Relaxed surfaces of Hf3CaS6 (C2/m)

Miller indices refer to the conventional cell with roughly a = 6.2 Å, b = 10.7 Å, c = 6.9 Å, beta = 107.4°. A slab's termination, or an adsorbate's site, needn't be the most stable one. Unless it was free, the lattice is the bulk crystal's, which may come from another functional.

A (001) slab (4 Ca, 12 Hf and 24 S atoms), relaxed in PBEsol:
40
Lattice="6.1488 0 0 0.0008 10.6505 0 0 0 28.3141" pbc="T T F"
Ca 0.521 0.885 7.899
S 4.533 0.885 9.28
S 1.566 2.725 9.305
S 4.608 4.436 9.337
S 4.608 7.992 9.336
S 1.565 9.699 9.304
S 1.539 6.216 9.352
Hf 2.57 0.885 10.847
Hf 5.626 2.666 10.821
Hf 2.564 4.454 10.828
Hf 5.625 6.218 10.788
Hf 2.568 7.979 10.833
Hf 5.627 9.757 10.825
S 0.491 0.87 12.323
S 3.609 2.669 12.341
S 0.496 4.457 12.33
S 0.53 7.983 12.335
S 3.573 9.785 12.349
S 3.592 6.192 12.351
Ca 1.533 2.661 14.157
Ca 4.622 7.999 14.157
S 2.582 0.876 15.965
S 5.625 2.677 15.979
S 2.563 4.468 15.963
S 5.659 6.204 15.984
S 2.546 7.992 15.973
S 5.665 9.79 15.991
Hf 0.529 0.904 17.489
Hf 3.587 2.681 17.481
Hf 0.53 4.442 17.526
Hf 3.591 6.206 17.486
Hf 0.53 7.994 17.493
Hf 3.585 9.775 17.467
S 4.59 0.961 19.01
S 1.547 2.668 18.978
S 4.616 4.444 18.962
S 1.548 6.224 18.977
S 4.589 7.935 19.009
S 1.622 9.775 19.034
Ca 5.634 9.775 20.415

A (001) slab (2 Ca, 6 Hf and 12 S atoms), relaxed in PBEsol with the first 7 atoms held:
20
Lattice="6.1488 0 0 3.074 5.3253 0 0 0 26.5013" pbc="T T F"
Ca 4.609 2.667 12.344
S 3.571 0.873 14.157
S 6.682 2.669 14.157
S 3.571 4.465 14.157
Hf 5.633 0.894 15.668
Hf 2.56 2.67 15.668
Hf 5.63 4.443 15.668
S 1.534 0.894 7.535
S 4.608 2.669 7.531
S 7.682 4.444 7.535
Hf 3.584 0.896 8.982
Hf 6.655 2.669 8.982
Hf 3.584 4.442 8.982
S 5.642 0.877 10.518
S 2.539 2.669 10.518
S 5.642 4.461 10.518
S 1.564 0.948 17.209
S 4.638 2.616 17.209
S 7.62 4.445 17.209
Ca 3.582 4.445 18.652

A (131) slab (4 Ca, 12 Hf and 24 S atoms), relaxed in PBEsol:
40
Lattice="8.5779 0 0 -4.1743 9.6975 0 0 0 23.0688" pbc="T T F"
S 3.99 6.918 7.163
S 2.515 3.76 7.251
S 1.017 0.515 7.399
S -0.051 8.776 7.65
S 5.605 2.315 7.7
S -1.462 5.563 7.675
Ca 1.311 6.251 7.68
Hf 3.264 1.47 7.897
Hf 4.754 4.647 7.879
Hf -2.426 7.908 7.9
Ca 0.43 0.787 10.105
S -0.644 3.263 10.236
S 2.26 9.66 10.213
S 3.118 1.53 10.293
Hf 5.571 2.351 10.305
S 4.563 4.755 10.251
Hf -1.549 5.581 10.327
S 0.847 6.437 10.298
S -2.552 7.956 10.298
Hf -0.079 8.803 10.306
Hf 6.194 0.111 12.741
S 0.082 0.937 12.818
S 5.288 2.429 12.833
Hf -0.927 3.341 12.764
S 1.527 4.161 12.776
Hf 0.549 6.586 12.763
S 3.022 7.433 12.771
S -0.377 8.952 12.771
S -1.79 5.729 12.856
Ca 4.214 4.905 12.963
Hf -0.109 1.045 15.19
Hf 1.38 4.221 15.171
Hf 2.896 7.481 15.169
S 6.107 0.129 15.394
S -0.96 3.376 15.369
S 0.521 6.613 15.419
Ca -0.841 9.138 15.388
S 3.628 5.176 15.67
S 2.129 1.931 15.818
S -3.52 8.471 15.906

A (10-1) slab (4 Ca, 12 Hf and 24 S atoms), relaxed in PBEsol:
40
Lattice="7.8076 0 0 0 10.6499 0 0 0 23.0741" pbc="T T F"
S 6.154 3.577 7.174
S 6.154 7.072 7.174
S 6.085 0 7.42
S 1.691 0 7.681
S 1.761 3.554 7.671
Ca 4.008 5.325 7.694
S 1.761 7.096 7.671
Hf 7.751 1.773 7.893
Hf 7.767 5.325 7.875
Hf 7.751 8.877 7.893
Ca 5.456 0 10.112
S 3.451 1.814 10.223
S 7.57 5.325 10.248
S 3.451 8.836 10.223
Hf 1.679 0 10.285
S 7.587 1.805 10.288
Hf 1.673 3.563 10.327
S 3.502 5.325 10.319
Hf 1.673 7.087 10.327
S 7.587 8.845 10.288
Hf 3.165 1.762 12.747
Hf 3.165 8.888 12.747
S 1.337 0 12.755
S 5.077 0 12.826
S 5.059 3.52 12.786
Hf 3.16 5.325 12.789
S 5.059 7.13 12.786
S 1.388 3.511 12.851
S 1.388 7.139 12.851
Ca 7.19 5.325 12.962
Hf 4.879 0 15.199
Hf 4.895 3.552 15.181
Hf 4.895 7.098 15.181
Ca 0.83 0 15.381
S 3.078 1.771 15.404
S 3.148 5.325 15.393
S 3.078 8.879 15.404
S 6.561 5.325 15.654
S 6.492 1.748 15.9
S 6.492 8.902 15.9
